Relaxed point defects in Sr3Pd4H12 (P4/mmm)

Each is one defect in a periodic cell, named by the atoms that it adds and removes. Nearby atoms may have rearranged, and its site needn't be the most stable one. Unless it was free, the lattice is the bulk crystal's, which may come from another functional.

One interstitial He atom (H48HePd16Sr12), relaxed in r2SCAN with the lattice free:
77
Lattice="-7.4296 -7.4296 0 -7.4296 7.4296 0 7.4296 0 -7.5796" pbc="T T T"
H 1.826 -5.588 -7.566
Sr -0.017 -3.717 -7.566
Sr 3.698 -3.716 -7.566
H -1.869 -1.853 -7.566
H 1.836 -1.853 -7.566
H 5.57 -1.844 -7.566
Sr -3.733 -0.001 -7.566
He -0.017 -0.001 -7.566
Sr 3.7 -0.001 -7.566
H 5.57 1.842 -7.566
H -1.869 1.851 -7.566
H 1.836 1.851 -7.566
Sr -0.017 3.716 -7.566
Sr 3.698 3.714 -7.566
H 1.826 5.586 -7.566
Pd -1.848 -5.599 -5.671
H -0.017 -5.566 -5.671
H -1.849 -3.718 -5.669
H 1.815 -3.718 -5.669
H -0.017 -1.874 -5.665
Pd -5.615 -1.832 -5.671
H -3.734 -1.833 -5.669
Pd -1.854 -1.838 -5.666
Pd 1.821 -1.838 -5.666
H 3.701 -1.833 -5.669
H -5.582 -0.001 -5.671
H -1.89 -0.001 -5.665
H 1.857 -0.001 -5.665
H 5.549 -0.001 -5.671
Pd -5.615 1.831 -5.671
H -3.734 1.831 -5.669
Pd -1.854 1.837 -5.666
Pd 1.821 1.837 -5.666
H 3.701 1.831 -5.669
H -0.017 1.872 -5.665
H -1.849 3.716 -5.669
H 1.815 3.716 -5.669
Pd -1.848 5.597 -5.671
H -0.017 5.565 -5.671
Sr -3.731 -3.716 -3.776
Sr -0.017 -3.716 -3.776
H -9.29 -1.844 -3.778
H -5.603 -1.844 -3.778
H -1.86 -1.844 -3.774
H 1.827 -1.844 -3.774
Sr -3.731 -0.001 -3.776
Sr 3.698 -0.001 -3.776
H -9.29 1.843 -3.778
H -5.603 1.843 -3.778
H -1.86 1.843 -3.774
H 1.827 1.843 -3.774
Sr -3.731 3.714 -3.776
Sr -0.017 3.714 -3.776
H -7.446 -5.566 -1.882
Pd -5.615 -5.599 -1.881
H -9.278 -3.718 -1.883
H -5.614 -3.718 -1.883
H -7.446 -1.874 -1.888
H -11.163 -1.833 -1.883
Pd -9.284 -1.838 -1.887
Pd -5.609 -1.838 -1.887
H -3.729 -1.833 -1.883
Pd -1.848 -1.832 -1.881
H -13.011 -0.001 -1.882
H -9.319 -0.001 -1.888
H -5.573 -0.001 -1.888
H -1.881 -0.001 -1.882
H -11.163 1.831 -1.883
Pd -9.284 1.837 -1.887
Pd -5.609 1.837 -1.887
H -3.729 1.831 -1.883
Pd -1.848 1.831 -1.881
H -7.446 1.872 -1.888
H -9.278 3.716 -1.883
H -5.614 3.716 -1.883
H -7.446 5.565 -1.882
Pd -5.615 5.597 -1.881
